Relaxed point defects in Ag2BeSnTe4 (I-4)

Each is one defect in a periodic cell, named by the atoms that it adds and removes. Nearby atoms may have rearranged, and its site needn't be the most stable one. Unless it was free, the lattice is the bulk crystal's, which may come from another functional.

Te in place of one Be atom (Ag12Be5Sn6Te25, charge +2), relaxed in r2SCAN+rVV10:
48
Lattice="-9.4658 3.1553 -5.9835 -3.1553 9.4658 5.9835 3.1553 9.4658 -5.9835" pbc="T T T"
Ag -6.388 9.535 -8.854
Ag -6.398 15.812 -8.923
Te -4.513 11.103 -7.654
Te -8.025 7.75 -7.599
Te -8.038 14.04 -7.619
Sn -6.345 12.487 -6.093
Ag -9.456 9.461 -5.951
Ag -9.437 3.187 -5.949
Sn -6.415 6.316 -5.865
Ag -3.236 9.522 -5.823
Te -8.082 17.483 -4.663
Te -4.552 14.085 -4.643
Te -4.876 7.998 -4.291
Te 1.497 8.073 -4.317
Te -7.761 10.895 -4.326
Te -1.389 10.887 -4.337
Te -7.84 4.595 -4.235
Ag -9.542 12.6 -3.095
Te -6.331 15.754 -3.06
Be -6.325 3.164 -3.006
Ag -3.138 6.333 -2.953
Be 0.002 9.435 -2.984
Be -6.326 9.454 -3.001
Ag -3.095 12.486 -2.925
Te -4.828 4.567 -1.683
Te -7.778 8.023 -1.668
Te -11.266 10.98 -1.708
Te -1.487 14.357 -1.739
Te -1.385 1.717 -1.626
Te -1.409 7.997 -1.629
Te -4.88 10.882 -1.638
Te -4.656 17.488 -1.367
Te -7.953 13.996 -1.318
Ag -6.196 6.387 -0.14
Sn -9.454 9.599 -0.146
Ag -0.135 12.571 -0.141
Sn -3.125 3.152 -0.009
Sn -3.125 9.464 -0.019
Sn -3.036 15.729 0.092
Ag -6.163 12.48 0.168
Te -1.718 4.889 1.633
Te -4.614 7.765 1.601
Te -1.719 11.223 1.615
Te -8.056 11.159 1.667
Te -4.583 14.086 1.695
Be -3.176 6.328 2.922
Ag -6.218 9.545 2.939
Be -3.146 12.626 2.992

Te in place of one Be atom (Ag12Be5Sn6Te25, charge +1, atomic moments summing to 0.7 μB), relaxed in r2SCAN+rVV10:
48
Lattice="-9.4658 3.1553 -5.9835 -3.1553 9.4658 5.9835 3.1553 9.4658 -5.9835" pbc="T T T"
Be -3.163 12.609 -8.976
Ag -6.369 15.859 -8.92
Ag -6.566 9.698 -8.689
Te -7.997 7.687 -7.557
Te -4.428 11.024 -7.615
Te -7.948 14.019 -7.61
Sn -6.188 12.482 -6.079
Ag -9.429 3.233 -6.002
Ag -2.927 9.281 -5.998
Ag -9.392 15.736 -6.048
Ag -9.377 9.496 -5.949
Sn -6.344 6.307 -5.812
Te -8.223 17.825 -4.666
Te -4.692 14.241 -4.492
Te -1.436 10.911 -4.354
Te -4.82 8.082 -4.331
Te 1.47 8.159 -4.35
Te -7.71 10.953 -4.315
Te -7.833 4.592 -4.22
Te -7.234 15.243 -3.652
Be -6.283 9.488 -2.99
Be -0.008 9.501 -2.988
Ag -3.092 12.583 -2.954
Ag -9.502 12.666 -3.043
Ag -3.166 6.353 -2.949
Ag -3.253 18.853 -2.84
Te -11.254 11.002 -1.755
Te -1.453 1.696 -1.68
Te -1.419 14.322 -1.686
Te -4.885 16.978 -1.698
Te -4.863 4.599 -1.638
Te -1.373 8.006 -1.629
Te -7.74 8.058 -1.645
Te -4.805 10.889 -1.628
Te -7.88 13.932 -1.162
Ag -6.21 6.4 -0.061
Sn -9.418 9.677 -0.147
Sn -3.122 3.158 -0.006
Sn -3.087 9.436 0.014
Sn -3.067 15.845 -0.01
Ag -5.985 12.438 0.281
Te -1.688 4.911 1.603
Te -1.701 11.255 1.604
Te -4.61 7.802 1.67
Te -7.985 11.182 1.693
Te -4.49 14.172 1.728
Be -3.175 6.295 2.93
Be -3.149 12.619 3

Ag in place of one Te atom (Ag13Be6Sn6Te23, charge +1), loosely relaxed in r2SCAN+rVV10:
48
Lattice="-9.4658 3.1553 -5.9835 -3.1553 9.4658 5.9835 3.1553 9.4658 -5.9835" pbc="T T T"
Ag -6.342 9.38 -8.95
Ag -6.404 15.889 -8.891
Be -2.88 12.411 -8.795
Te -4.667 11.268 -7.744
Te -7.994 14.061 -7.693
Te -7.987 7.686 -7.558
Ag -3.242 9.453 -6.024
Ag -9.43 15.763 -6.014
Sn -6.306 18.867 -5.993
Sn -6.308 12.68 -5.933
Ag -3.158 15.759 -5.928
Sn -6.636 6 -5.725
Te -4.992 7.973 -4.476
Te -7.769 10.92 -4.369
Te -1.475 10.892 -4.413
Te 1.503 8.029 -4.316
Te -4.88 14.377 -4.272
Te -7.77 17.189 -4.327
Ag -7.858 4.24 -3.946
Ag -3.196 6.395 -3.106
Be -6.288 9.459 -3.074
Be -0.011 9.455 -3.05
Ag -3.128 12.628 -2.992
Ag -9.418 12.666 -2.973
Be -6.374 15.776 -2.908
Te -1.413 1.771 -1.674
Te -4.853 4.655 -1.665
Te -7.689 7.988 -1.682
Te -1.436 8.021 -1.697
Te -4.868 10.909 -1.684
Te -1.4 14.35 -1.666
Te -4.863 17.273 -1.664
Te -11.138 10.955 -1.61
Te -7.841 14.378 -1.512
Ag 0.039 6.334 -0.077
Ag -6.206 12.704 -0.071
Ag -0.119 18.916 -0.082
Sn -3.141 3.176 -0.001
Sn -3.126 9.5 -0.044
Sn -3.122 15.813 -0.041
Te -7.965 11.218 1.527
Te -1.691 4.942 1.588
Te -4.579 7.782 1.61
Te -1.675 11.2 1.62
Te -4.566 14.122 1.627
Be -3.142 6.371 2.993
Ag -6.284 9.507 2.962
Be -3.103 12.684 2.953

Ag in place of one Te atom (Ag13Be6Sn6Te23, charge -1), relaxed in r2SCAN+rVV10:
48
Lattice="-9.4658 3.1553 -5.9835 -3.1553 9.4658 5.9835 3.1553 9.4658 -5.9835" pbc="T T T"
Ag -6.297 9.544 -9.083
Ag -6.429 15.809 -8.858
Be -3.264 12.424 -8.819
Te -7.998 7.849 -7.767
Te -8.021 13.997 -7.591
Te -4.585 10.984 -7.469
Ag -9.38 3.297 -5.994
Ag -9.393 9.451 -6.031
Ag -9.424 15.765 -5.968
Sn -6.689 6.063 -5.945
Ag -3.086 9.285 -5.867
Sn -6.255 12.591 -5.946
Te -5.017 7.914 -4.46
Te 1.509 8.154 -4.413
Te -7.727 17.226 -4.351
Te -7.768 10.904 -4.335
Te -1.441 10.879 -4.32
Te -4.823 14.354 -4.329
Ag -7.812 4.451 -3.978
Be -6.273 9.426 -3.076
Ag -3.259 6.331 -3.049
Be -0.014 9.422 -2.998
Ag -3.127 12.621 -2.954
Ag -9.405 12.709 -2.986
Be -6.295 15.781 -2.987
Te -5.003 4.548 -1.738
Te -7.709 7.977 -1.689
Te -1.46 7.962 -1.667
Te -1.363 14.344 -1.658
Te -4.79 17.254 -1.687
Te -1.383 1.791 -1.649
Te -4.904 10.903 -1.648
Te -11.128 10.98 -1.614
Te -7.76 14.433 -1.619
Ag -6.346 12.655 -0.053
Sn -3.199 3.192 -0.025
Ag -6.268 6.294 0.004
Sn -9.422 9.45 -0.024
Sn -3.128 9.491 -0.037
Sn -3.093 15.805 -0.014
Te -1.657 4.897 1.602
Te -4.57 7.765 1.62
Te -1.72 11.228 1.635
Te -8.076 11.257 1.625
Te -4.648 14.104 1.578
Ag -6.269 9.565 2.944
Be -3.173 12.752 2.939
Be -3.091 6.359 2.987

Ag in place of one Te atom (Ag13Be6Sn6Te23, charge -3), relaxed in r2SCAN+rVV10:
48
Lattice="-9.4658 3.1553 -5.9835 -3.1553 9.4658 5.9835 3.1553 9.4658 -5.9835" pbc="T T T"
Ag -6.4 9.559 -9.109
Be -3.451 12.489 -9.1
Ag -6.765 15.94 -8.769
Te -8.029 7.753 -7.811
Te -4.616 11.042 -7.564
Te -8.133 13.986 -7.49
Sn -6.654 6.029 -5.969
Ag -2.936 9.469 -5.994
Sn -6.303 12.547 -5.955
Ag -9.462 15.933 -5.949
Ag -3.096 15.638 -5.825
Ag -8.659 3.75 -5.233
Te -4.823 7.922 -4.704
Te 1.666 8.328 -4.52
Te -7.763 10.76 -4.366
Te -1.334 10.978 -4.366
Te -7.703 17.307 -4.37
Te -4.908 14.296 -4.278
Ag -7.479 5.209 -3.346
Be -6.2 9.208 -3.22
Ag -3.272 6.204 -3.138
Be 0.048 9.43 -3.08
Ag -9.492 12.504 -3.018
Be -6.388 15.782 -2.991
Ag -3.114 12.588 -2.947
Te -7.545 7.636 -1.874
Te -5.134 4.567 -1.799
Te -1.443 7.901 -1.806
Te -4.926 10.78 -1.749
Te -7.815 14.309 -1.686
Te -4.781 17.165 -1.691
Te -1.458 14.428 -1.64
Te -1.069 1.484 -1.416
Te -11.428 11.254 -1.448
Sn -9.473 9.445 -0.339
Sn -3.045 3.202 -0.214
Ag 0 6.214 -0.096
Sn -3.106 9.421 -0.132
Ag -6.436 12.486 -0.095
Sn -3.141 15.8 0.187
Te -1.667 11.149 1.519
Te -4.687 7.881 1.589
Te -8.168 11.143 1.616
Te -4.7 13.826 1.615
Te -1.816 5.078 1.661
Be -3.177 12.498 2.972
Be -3.249 6.56 3.06
Ag -6.281 9.665 3.119

Ag in place of one Te atom (Ag13Be6Sn6Te23, charge -2, atomic moments summing to 0.6 μB), relaxed in r2SCAN+rVV10:
48
Lattice="-9.4658 3.1553 -5.9835 -3.1553 9.4658 5.9835 3.1553 9.4658 -5.9835" pbc="T T T"
Ag -6.393 9.489 -9.072
Be -3.346 12.493 -9.075
Ag -6.745 15.939 -8.788
Te -8.037 7.736 -7.732
Te -4.646 11.083 -7.622
Te -8.113 13.952 -7.574
Sn -6.616 6.028 -5.956
Ag -2.99 9.496 -6.028
Sn -6.319 12.554 -5.955
Ag -9.417 15.878 -5.985
Ag -3.11 15.67 -5.815
Ag -8.618 3.731 -5.339
Te -4.853 7.95 -4.701
Te 1.542 8.177 -4.483
Te -7.78 10.781 -4.356
Te -1.363 10.964 -4.383
Te -7.701 17.286 -4.379
Te -4.914 14.298 -4.287
Ag -7.457 5.205 -3.399
Ag -3.296 6.24 -3.154
Be -6.228 9.236 -3.203
Be -0.031 9.383 -3.081
Ag -9.499 12.524 -3.003
Ag -3.13 12.583 -2.966
Be -6.394 15.769 -2.99
Te -7.563 7.643 -1.871
Te -5.133 4.617 -1.799
Te -1.486 7.899 -1.762
Te -4.935 10.797 -1.735
Te -7.808 14.299 -1.66
Te -1.438 14.39 -1.655
Te -4.802 17.177 -1.689
Te -1.074 1.489 -1.406
Te -11.39 11.216 -1.434
Sn -9.434 9.44 -0.304
Sn -3.065 3.202 -0.214
Ag -0.023 6.236 -0.063
Sn -3.129 9.444 -0.106
Ag -6.351 12.551 -0.053
Sn -3.141 15.762 0.078
Te -1.656 11.166 1.524
Te -4.692 7.887 1.611
Te -8.106 11.163 1.609
Te -4.634 13.93 1.64
Te -1.839 5.067 1.671
Be -3.138 12.495 2.993
Be -3.249 6.559 3.061
Ag -6.27 9.668 3.13

Ag in place of one Sn atom (Ag13Be6Sn5Te24, charge -3), relaxed in r2SCAN+rVV10:
48
Lattice="-9.4658 3.1553 -5.9835 -3.1553 9.4658 5.9835 3.1553 9.4658 -5.9835" pbc="T T T"
Ag -6.319 12.625 -11.894
Ag -6.253 9.487 -8.982
Be -3.12 12.495 -9.011
Ag -6.407 15.73 -8.949
Te -4.592 11.222 -7.697
Te -8.022 7.778 -7.634
Te -8.032 13.991 -7.623
Sn -6.305 6.284 -6.004
Ag -3.257 9.545 -6.029
Ag -6.283 12.587 -6.012
Sn -0.043 12.623 -5.957
Ag -9.4 15.683 -6.011
Sn -6.287 18.887 -5.998
Ag -9.412 9.51 -5.937
Ag -3.196 15.697 -5.87
Te -4.896 8.036 -4.357
Te -1.547 10.926 -4.364
Te -7.733 17.182 -4.359
Te -7.724 4.585 -4.305
Te 1.401 8.059 -4.285
Te -7.707 10.906 -4.349
Te -4.92 14.283 -4.329
Ag -3.183 6.343 -2.963
Be -6.44 9.43 -3.022
Be -0.049 9.592 -2.99
Ag -9.435 12.559 -3.022
Ag -3.184 12.7 -2.964
Be -6.2 15.777 -3.039
Be -0.001 15.758 -2.974
Ag -3.156 18.924 -2.972
Te -4.874 10.86 -1.692
Te -7.736 14.354 -1.71
Te -1.433 1.722 -1.616
Te -4.889 4.586 -1.649
Te -7.747 7.918 -1.614
Te -1.432 8.039 -1.636
Te -11.198 10.913 -1.597
Te -1.398 14.317 -1.584
Te -4.903 17.272 -1.586
Ag -6.251 12.658 -0.089
Sn -3.166 9.469 0.005
Sn -3.132 15.829 -0.022
Te -7.929 11.182 1.54
Te -1.713 4.904 1.61
Te -4.606 14.09 1.62
Te -4.602 7.721 1.656
Te -1.711 11.194 1.662
Be -3.164 12.641 2.979

Ag in place of one Sn atom (Ag13Be6Sn5Te24, charge -2, atomic moments summing to 0.7 μB), relaxed in r2SCAN+rVV10:
48
Lattice="-9.4658 3.1553 -5.9835 -3.1553 9.4658 5.9835 3.1553 9.4658 -5.9835" pbc="T T T"
Ag -6.318 12.629 -11.899
Ag -6.244 9.448 -9.006
Be -3.147 12.536 -9.012
Ag -6.406 15.761 -8.976
Te -4.646 11.238 -7.709
Te -8.019 7.777 -7.629
Te -7.995 13.992 -7.646
Sn -6.288 6.294 -6.011
Ag -3.272 9.571 -6.032
Ag -6.286 12.605 -5.983
Sn -0.03 12.624 -5.971
Ag -9.389 15.692 -6.018
Ag -9.41 9.505 -5.94
Ag -3.181 15.705 -5.893
Te -4.891 8.052 -4.358
Te -7.713 10.908 -4.354
Te -7.712 17.162 -4.361
Te -7.735 4.611 -4.324
Te 1.423 8.039 -4.298
Te -1.526 10.93 -4.349
Te -4.914 14.317 -4.339
Ag -3.19 6.344 -2.977
Be -6.438 9.432 -3.009
Be -0.033 9.54 -2.985
Ag -9.445 12.543 -3.008
Ag -3.212 12.684 -2.97
Be -6.2 15.78 -2.992
Be -0.004 15.75 -2.966
Ag -3.144 18.929 -2.98
Te -4.888 4.591 -1.651
Te -4.885 10.859 -1.678
Te -7.735 14.337 -1.703
Te -1.424 1.718 -1.621
Te -7.75 7.923 -1.615
Te -1.434 8.021 -1.633
Te -11.208 10.906 -1.592
Te -1.42 14.295 -1.599
Te -4.894 17.295 -1.576
Ag -6.264 12.647 -0.065
Sn -9.44 9.434 -0.015
Sn -3.162 9.464 0.008
Sn -3.145 15.812 -0.003
Te -1.717 4.907 1.606
Te -7.956 11.185 1.574
Te -4.612 14.076 1.633
Te -4.6 7.72 1.653
Te -1.695 11.184 1.655
Be -3.15 12.635 2.982

Be in place of one Te atom (Ag12Be7Sn6Te23, charge +2), loosely relaxed in r2SCAN+rVV10:
48
Lattice="-9.4658 3.1553 -5.9835 -3.1553 9.4658 5.9835 3.1553 9.4658 -5.9835" pbc="T T T"
Ag -6.347 9.429 -8.973
Be -2.993 12.394 -8.765
Te -7.963 14.088 -7.692
Te -8.025 7.724 -7.621
Te -4.651 11.164 -7.62
Ag -3.193 9.398 -5.965
Ag -9.421 15.778 -6.015
Ag -3.198 15.793 -5.967
Sn -6.328 18.876 -5.996
Sn -6.317 12.66 -5.911
Ag -9.324 3.523 -5.761
Sn -6.612 6.066 -5.83
Te -4.998 7.949 -4.443
Te 1.579 8.103 -4.361
Te -7.814 10.896 -4.374
Te -1.463 10.894 -4.382
Te -4.876 14.375 -4.276
Te -7.777 17.191 -4.315
Be -7.902 4.436 -4.048
Ag -9.369 6.106 -3.214
Ag -3.2 6.351 -3.091
Be -6.325 9.444 -3.07
Be 0.033 9.461 -3.04
Ag -9.467 12.613 -2.97
Ag -3.143 12.618 -2.984
Be -6.37 15.771 -2.913
Te -7.779 7.936 -1.763
Te -1.393 1.752 -1.653
Te -4.9 4.64 -1.675
Te -1.422 8.01 -1.716
Te -4.897 10.895 -1.676
Te -1.394 14.344 -1.674
Te -4.861 17.262 -1.659
Te -7.849 14.339 -1.551
Te -11.21 11.032 -1.495
Ag -0.022 6.289 -0.064
Sn -3.129 9.486 -0.06
Ag -6.244 12.678 -0.06
Sn -3.155 3.184 0.005
Sn -3.084 15.835 -0.044
Te -4.579 7.763 1.591
Te -8.01 11.238 1.563
Te -1.661 11.183 1.594
Te -4.563 14.129 1.596
Te -1.659 4.888 1.656
Be -3.117 12.662 2.915
Be -3.134 6.407 3.037
Ag -6.284 9.495 2.967

Be in place of one Te atom (Ag12Be7Sn6Te23, charge -2), loosely relaxed in r2SCAN+rVV10:
48
Lattice="-9.4658 3.1553 -5.9835 -3.1553 9.4658 5.9835 3.1553 9.4658 -5.9835" pbc="T T T"
Be -3.751 12.531 -9.33
Ag -6.342 15.337 -9.298
Ag -6.372 9.477 -9.111
Te -7.989 7.785 -7.666
Te -4.661 11.093 -7.642
Te -8.089 13.98 -7.593
Ag -2.807 9.667 -6.15
Sn -6.35 12.546 -5.962
Ag -9.45 15.799 -5.96
Sn -6.352 6.36 -5.867
Ag -3.163 15.724 -5.902
Ag -8.658 3.677 -5.039
Te -4.665 8.272 -4.647
Te 1.452 8.124 -4.459
Te -1.292 11.026 -4.356
Te -7.688 17.247 -4.422
Te -7.79 10.829 -4.284
Te -4.884 14.275 -4.316
Be -7.258 5.214 -3.921
Ag -3.268 6.339 -3.202
Be -6.208 9.322 -3.138
Be -0.062 9.383 -3.024
Ag -3.164 12.519 -2.958
Be -6.344 15.76 -3.015
Ag -9.495 12.537 -2.865
Te -5.524 4.868 -2.274
Te -7.671 7.651 -1.966
Te -1.492 7.908 -1.664
Te -4.773 17.18 -1.717
Te -4.964 10.836 -1.594
Te -1.454 14.33 -1.631
Te -7.791 14.383 -1.612
Te -1.113 1.582 -1.289
Te -11.338 11.11 -1.327
Sn -3.166 3.378 -0.263
Sn -9.386 9.385 -0.276
Ag -0.039 6.228 0.045
Sn -3.139 9.44 -0.013
Ag -6.414 12.603 0.048
Sn -3.171 15.727 0.068
Te -4.649 7.778 1.648
Te -1.656 11.145 1.632
Te -8.204 11.163 1.632
Te -4.617 13.941 1.713
Te -1.699 4.882 1.801
Be -3.152 6.425 3.095
Be -3.112 12.503 3.108
Ag -6.196 9.691 3.158

Be in place of one Te atom (Ag12Be7Sn6Te23, charge -4), loosely relaxed in r2SCAN+rVV10:
48
Lattice="-9.4658 3.1553 -5.9835 -3.1553 9.4658 5.9835 3.1553 9.4658 -5.9835" pbc="T T T"
Ag -6.47 15.08 -9.437
Be -3.672 12.636 -9.321
Ag -6.455 9.527 -9.046
Te -4.681 11.169 -7.678
Te -7.977 7.751 -7.574
Te -8.166 13.981 -7.548
Ag -2.722 9.773 -6.287
Sn -6.354 12.578 -5.956
Ag -9.516 9.34 -5.857
Ag -9.492 15.836 -5.895
Sn -6.276 6.252 -5.83
Ag -8.463 3.725 -5.134
Te -4.521 8.248 -4.791
Te 1.391 8.15 -4.445
Te -4.866 14.412 -4.44
Te -7.71 10.801 -4.28
Te -1.368 11.021 -4.271
Te -7.773 17.287 -4.317
Be -7.214 5.346 -3.786
Be -6.107 9.186 -3.282
Ag -3.243 6.359 -3.207
Be -0.124 9.365 -2.968
Ag -3.294 12.596 -2.977
Be -6.388 15.77 -3.046
Ag -9.513 12.47 -2.824
Be -0.008 15.941 -2.823
Te -7.662 7.482 -2.483
Te -5.348 4.733 -2.266
Te -4.747 17.172 -1.767
Te -7.718 14.306 -1.655
Te -1.504 7.871 -1.588
Te -4.993 10.761 -1.639
Te -1.484 14.338 -1.618
Te -1.201 1.684 -1.235
Te -11.313 11.067 -1.233
Ag -6.325 6.386 -0.187
Sn -9.217 9.281 -0.232
Sn -3.236 3.496 -0.088
Sn -3.174 9.44 0.021
Ag -6.424 12.517 0.069
Sn -3.204 15.732 0.082
Te -4.721 7.791 1.643
Te -1.683 11.126 1.689
Te -8.246 11.207 1.706
Te -4.615 13.91 1.71
Te -1.683 4.905 1.963
Ag -6.223 9.792 3.17
Be -3.132 12.525 3.167

Be in place of one Te atom (Ag12Be7Sn6Te23, charge +1, atomic moments summing to 0.6 μB), loosely relaxed in r2SCAN+rVV10:
48
Lattice="-9.4658 3.1553 -5.9835 -3.1553 9.4658 5.9835 3.1553 9.4658 -5.9835" pbc="T T T"
Ag -6.352 9.446 -9.01
Be -3.128 12.396 -8.803
Te -7.995 14.06 -7.651
Te -7.999 7.744 -7.625
Te -4.652 11.09 -7.567
Ag -3.118 9.41 -5.952
Sn -0.033 12.653 -5.964
Ag -9.434 15.774 -5.99
Sn -6.325 18.877 -6.043
Sn -6.461 6.139 -5.902
Sn -6.321 12.632 -5.928
Ag -9.358 3.534 -5.667
Te -4.923 7.99 -4.426
Te 1.5 8.084 -4.353
Be -7.702 4.597 -4.31
Te -7.801 10.895 -4.34
Te -1.462 10.897 -4.327
Te -4.849 14.367 -4.33
Te -7.757 17.211 -4.34
Ag -9.372 5.995 -3.285
Be -6.319 9.42 -3.062
Ag -3.196 6.339 -3.048
Be 0.003 9.436 -2.987
Ag -3.173 12.623 -2.961
Be -6.322 15.781 -2.978
Ag -9.473 12.619 -2.948
Te -7.82 7.908 -1.815
Te -4.934 4.596 -1.711
Te -1.441 7.985 -1.657
Te -4.913 10.879 -1.653
Te -1.405 14.342 -1.653
Te -4.836 17.262 -1.677
Te -1.399 1.757 -1.604
Te -7.77 14.359 -1.626
Te -11.241 11.055 -1.471
Ag -6.341 6.34 -0.038
Ag 0.006 6.272 -0.02
Sn -3.14 9.486 -0.027
Ag -6.259 12.676 -0.045
Sn -3.115 15.811 -0.024
Te -4.609 7.761 1.603
Te -1.686 11.192 1.627
Te -8.063 11.257 1.554
Te -4.584 14.104 1.623
Te -1.675 4.868 1.669
Be -3.145 6.407 3.048
Ag -6.288 9.55 2.966
Be -3.129 12.668 2.964

Be in place of one Te atom (Ag12Be7Sn6Te23, charge -1, atomic moments summing to 0.7 μB), loosely relaxed in r2SCAN+rVV10:
48
Lattice="-9.4658 3.1553 -5.9835 -3.1553 9.4658 5.9835 3.1553 9.4658 -5.9835" pbc="T T T"
Be -3.727 12.467 -9.334
Ag -6.305 15.396 -9.289
Ag -6.374 9.427 -9.13
Te -7.99 7.774 -7.657
Te -4.669 11.069 -7.645
Te -8.057 14.01 -7.602
Ag -2.798 9.668 -6.156
Sn -6.337 12.55 -5.97
Ag -3.096 15.649 -5.984
Sn -6.347 6.366 -5.834
Ag -8.65 3.69 -5.041
Te -4.695 8.301 -4.634
Te 1.477 8.104 -4.452
Te -7.7 17.195 -4.415
Te -7.805 10.856 -4.307
Te -1.308 11.009 -4.329
Te -4.859 14.274 -4.338
Be -7.248 5.173 -3.876
Ag -3.235 6.404 -3.245
Be -6.23 9.365 -3.124
Be -0.001 9.382 -3.01
Ag -3.187 12.498 -2.954
Be -6.322 15.741 -3.007
Ag -9.497 12.524 -2.864
Be -0.023 15.886 -2.878
Te -5.427 4.814 -2.368
Te -7.728 7.76 -1.886
Te -1.479 7.934 -1.672
Te -4.773 17.178 -1.717
Te -4.977 10.849 -1.579
Te -1.471 14.313 -1.634
Te -7.816 14.392 -1.615
Te -1.207 1.641 -1.306
Te -11.333 11.074 -1.349
Sn -9.433 9.371 -0.21
Sn -3.173 3.386 -0.111
Ag -0.03 6.232 0.006
Sn -3.148 9.445 -0.016
Ag -6.421 12.637 0.021
Ag -0.017 12.631 0.023
Sn -3.177 15.72 0.068
Te -4.657 7.755 1.63
Te -8.185 11.149 1.592
Te -1.673 11.137 1.65
Te -4.629 13.947 1.708
Te -1.674 4.927 1.812
Ag -6.213 9.688 3.122
Be -3.123 12.517 3.099

Be in place of one Te atom (Ag12Be7Sn6Te23, charge -3, atomic moments summing to 0.6 μB), loosely relaxed in r2SCAN+rVV10:
48
Lattice="-9.4658 3.1553 -5.9835 -3.1553 9.4658 5.9835 3.1553 9.4658 -5.9835" pbc="T T T"
Ag -6.464 15.144 -9.365
Be -3.717 12.617 -9.337
Ag -6.428 9.51 -9.087
Te -4.681 11.147 -7.681
Te -7.974 7.764 -7.614
Te -8.171 13.967 -7.541
Ag -2.742 9.748 -6.264
Sn -6.36 12.556 -5.962
Ag -9.488 15.837 -5.896
Sn -6.297 6.293 -5.848
Ag -8.517 3.76 -5.124
Te -4.556 8.259 -4.763
Te 1.402 8.145 -4.451
Te -4.887 14.349 -4.389
Te -7.72 17.295 -4.383
Te -7.743 10.802 -4.279
Te -1.34 11.034 -4.313
Be -7.235 5.346 -3.806
Be -6.139 9.218 -3.254
Ag -3.251 6.346 -3.226
Be -0.117 9.366 -2.989
Ag -3.251 12.563 -2.965
Be -6.384 15.776 -3.044
Ag -9.512 12.486 -2.837
Be -0.015 15.936 -2.828
Te -5.379 4.749 -2.252
Te -7.585 7.435 -2.317
Te -4.757 17.168 -1.754
Te -1.518 7.876 -1.619
Te -4.997 10.771 -1.629
Te -7.751 14.335 -1.643
Te -1.477 14.334 -1.617
Te -11.342 11.107 -1.25
Te -1.157 1.648 -1.233
Sn -9.281 9.349 -0.297
Sn -3.169 3.46 -0.121
Ag -6.295 6.307 -0.049
Sn -3.169 9.439 0.01
Ag -0.044 6.203 0.085
Ag -6.419 12.544 0.052
Sn -3.197 15.729 0.082
Te -4.698 7.796 1.664
Te -1.679 11.127 1.672
Te -8.231 11.202 1.682
Te -4.619 13.911 1.707
Te -1.668 4.917 1.93
Be -3.123 12.517 3.149
Ag -6.224 9.774 3.186

Be in place of one Sn atom (Ag12Be7Sn5Te24, charge -2), relaxed in r2SCAN+rVV10:
48
Lattice="-9.4658 3.1553 -5.9835 -3.1553 9.4658 5.9835 3.1553 9.4658 -5.9835" pbc="T T T"
Ag -6.296 12.608 -11.919
Ag -6.22 9.535 -8.852
Be -3.244 12.559 -8.897
Ag -6.401 15.732 -8.839
Te -8.024 7.759 -7.617
Te -4.726 11.349 -7.43
Te -7.865 13.878 -7.435
Sn -6.298 6.273 -5.995
Ag -3.181 9.541 -6.029
Be -6.299 12.611 -6.005
Sn -0.006 12.626 -5.959
Ag -9.381 15.704 -6.039
Ag -9.389 9.534 -5.907
Ag -3.254 15.716 -5.926
Te -7.563 11.055 -4.544
Te -5.059 14.182 -4.543
Te -4.865 8.032 -4.364
Te -7.774 4.615 -4.292
Te 1.457 8.017 -4.291
Te -1.43 10.894 -4.308
Te -7.774 17.228 -4.337
Be -6.373 9.533 -3.109
Ag -9.397 12.531 -3.119
Ag -3.234 12.7 -3.109
Be -6.278 15.693 -3.116
Ag -3.171 6.324 -2.97
Be -0.009 15.757 -2.998
Ag -3.185 18.919 -2.977
Be 0.073 9.531 -2.908
Te -7.728 8.04 -1.676
Te -11.178 10.925 -1.655
Te -4.878 10.922 -1.688
Te -7.756 14.296 -1.698
Te -1.443 14.288 -1.653
Te -4.918 17.186 -1.653
Te -1.436 1.698 -1.629
Te -4.884 4.595 -1.628
Te -1.428 8.026 -1.63
Sn -9.458 9.452 -0.017
Sn -3.184 9.468 -0.017
Ag -6.322 12.608 0.001
Sn -3.134 15.802 -0.022
Te -1.676 4.883 1.644
Te -4.632 7.717 1.625
Te -1.708 11.182 1.628
Te -4.603 14.068 1.627
Te -8.055 11.199 1.655
Be -3.155 12.617 2.978

Be in place of one Sn atom (Ag12Be7Sn5Te24, charge -1, atomic moments summing to 0.7 μB), relaxed in r2SCAN+rVV10:
48
Lattice="-9.4658 3.1553 -5.9835 -3.1553 9.4658 5.9835 3.1553 9.4658 -5.9835" pbc="T T T"
Ag -6.299 12.621 -11.936
Ag -6.216 9.531 -8.877
Be -3.249 12.569 -8.871
Ag -6.418 15.734 -8.852
Te -8.01 7.762 -7.622
Te -4.758 11.348 -7.427
Te -7.843 13.869 -7.438
Ag -9.377 15.723 -6.055
Sn -6.3 6.266 -5.987
Ag -3.192 9.522 -6.03
Sn 0.011 12.626 -5.963
Ag -9.387 9.53 -5.934
Be -6.302 12.611 -5.927
Ag -3.252 15.717 -5.949
Te -7.572 11.032 -4.534
Te -5.047 14.203 -4.529
Te -4.871 8.048 -4.364
Te -7.789 4.613 -4.285
Te 1.47 8.026 -4.303
Te -1.435 10.893 -4.331
Te -7.768 17.212 -4.347
Be -6.38 9.528 -3.06
Ag -9.408 12.522 -3.115
Ag -3.233 12.692 -3.108
Be -6.277 15.697 -3.08
Ag -3.169 6.325 -2.988
Be -0.007 15.763 -2.991
Ag -3.183 18.919 -2.995
Be 0.071 9.517 -2.892
Te -1.433 1.696 -1.65
Te -7.75 8.034 -1.665
Te -11.18 10.932 -1.655
Te -4.868 10.925 -1.681
Te -7.762 14.288 -1.7
Te -1.446 14.288 -1.669
Te -4.909 17.202 -1.655
Te -4.873 4.603 -1.631
Te -1.433 8.02 -1.639
Sn -9.462 9.466 -0.006
Sn -3.181 9.464 -0.007
Ag -6.331 12.604 -0.008
Sn -3.135 15.796 -0.012
Te -1.665 4.894 1.635
Te -4.635 7.71 1.618
Te -1.686 11.182 1.608
Te -4.604 14.057 1.62
Te -8.059 11.211 1.665
Be -3.139 12.618 2.982
